Relaxed structures: CdSe/Cd0.3125Mg0.6875S0.9375Se0.0625 on Zn0.375Cd0.625Se(001)

Each layer is strained to the substrate's lattice, and an alloy is one quasirandom cell.

Bulk CdSe, strained in its (001) plane (CdSe), relaxed in r2SCAN+rVV10:
{"group": "I-4m2", "cell": {"a": 4.2, "c": 6.371}, "sites": [["Cd", "2a", 0, 0, 0], ["Se", "2d", 0, 0.5, 0.75]]}

Bulk Cd0.3125Mg0.6875S0.9375Se0.0625, strained in its (001) plane (5 Cd, 11 Mg, 15 S and 1 Se atoms), relaxed in r2SCAN+rVV10:
32
Lattice="8.4004 0 0 0 8.4004 0 0 0 10.7956" pbc="T T T"
Cd 0.001 0.024 0.638
Mg 8.397 4.179 0.64
Cd 4.209 0.013 0.681
Cd 4.209 4.193 0.693
S 2.029 4.125 2.021
S 6.319 0.013 2.111
S 2.091 0.061 2.083
S 6.376 4.188 2.057
Mg 2.092 2.109 3.419
Mg 6.31 2.111 3.413
Cd 2.031 6.275 3.395
Mg 6.368 6.29 3.354
S 0.004 2.102 4.739
S 4.197 2.111 4.717
Se 4.257 6.29 4.798
S 8.329 6.3 4.831
Mg -0.001 0.029 6.084
Mg 4.181 0.083 6.113
Mg 4.197 4.116 6.142
Mg 0.001 4.173 6.085
S 2.082 0.02 7.42
S 6.304 0.078 7.378
S 6.312 4.122 7.381
S 2.088 4.185 7.414
Mg 2.093 2.105 8.745
Mg 2.097 6.3 8.699
Cd 6.315 6.302 8.712
Mg 6.307 2.1 8.754
S 4.202 2.104 10.014
S 8.398 2.157 10.041
S 0.065 6.248 10.098
S 4.147 6.301 10.059

A superlattice of the two layers (33 Cd, 15 Mg, 22 S and 26 Se atoms), relaxed in r2SCAN:
96
Lattice="8.4004 0 0 0 8.4004 0 0 0 35.3294" pbc="T T T"
Cd 8.384 0.02 0.79
Cd 4.208 0.073 0.817
Cd 4.209 4.127 0.846
Cd 8.383 4.181 0.8
Se 2.088 0.013 2.379
Se 6.304 0.02 2.409
Se 2.083 4.188 2.391
Se 6.309 4.182 2.423
Cd 2.087 2.097 3.994
Cd 6.307 2.096 4.023
Cd 2.099 6.305 3.964
Cd 6.297 6.305 3.979
Se 0.006 2.1 5.604
Se 4.189 2.1 5.584
Se 0.002 6.302 5.567
Se 4.193 6.302 5.566
Cd 0.001 4.213 7.174
Cd 4.196 4.207 7.166
Cd 0.001 8.39 7.176
Cd 4.196 8.396 7.167
Se 6.296 -0.001 8.758
Se 2.101 4.204 8.764
Se 6.296 4.203 8.76
Se 2.101 8.4 8.763
Cd 6.298 2.1 10.35
Cd 2.103 2.1 10.352
Cd 2.102 6.303 10.353
Cd 6.297 6.303 10.351
Se 0 2.098 11.942
Se 4.2 2.096 11.95
Se 0 6.304 11.939
Se 4.199 6.308 11.946
Cd 0.004 4.203 13.526
Cd 4.197 4.205 13.529
Cd 0.004 8.399 13.535
Cd 4.198 8.399 13.55
Se 2.1 4.209 15.124
Se 6.302 4.212 15.112
Se 2.095 8.394 15.143
Se 6.308 8.389 15.131
Cd 2.095 2.108 16.714
Cd 6.307 2.106 16.69
Cd 2.086 6.294 16.738
Cd 6.319 6.293 16.729
Se 4.212 2.099 18.28
Se 8.389 2.167 18.296
Se 4.207 6.3 18.307
Se 8.398 6.239 18.352
Cd 8.387 0.026 19.824
Cd 4.223 0.007 19.884
Cd 4.224 4.191 19.887
Mg 8.389 4.178 19.86
S 2.033 4.124 21.211
S 6.324 0.015 21.333
S 2.086 0.064 21.267
S 6.38 4.184 21.281
Mg 2.09 2.108 22.606
Mg 6.316 2.11 22.623
Cd 2.04 6.279 22.578
Mg 6.376 6.289 22.557
S 0.013 2.101 23.922
S 4.192 2.105 23.897
Se 4.261 6.294 23.983
S 8.339 6.297 24.014
Mg 0.007 0.026 25.242
Mg 0.007 4.172 25.247
Mg 4.189 0.085 25.293
Mg 4.189 4.113 25.297
S 6.316 0.08 26.53
S 6.311 4.115 26.52
S 2.082 0.015 26.576
S 2.087 4.185 26.566
Mg 2.092 6.296 27.847
Cd 6.314 6.294 27.847
Mg 2.081 2.105 27.882
Mg 6.316 2.103 27.895
S 4.201 2.1 29.125
S 8.397 2.164 29.172
S 0.064 6.241 29.236
S 4.142 6.299 29.189
Cd -0.001 0.027 30.557
Cd 4.206 0.018 30.597
Mg 0 4.176 30.568
Cd 4.207 4.182 30.606
S 2.029 4.108 31.938
S 6.316 0.018 32.025
S 2.089 0.081 32.002
S 6.377 4.181 31.965
Mg 6.375 6.285 33.241
Mg 6.313 2.115 33.324
Cd 2.027 6.276 33.276
Mg 2.089 2.113 33.361
S 4.21 2.113 34.61
S 8.39 2.104 34.642
Se 4.261 6.288 34.666
S 8.326 6.296 34.698
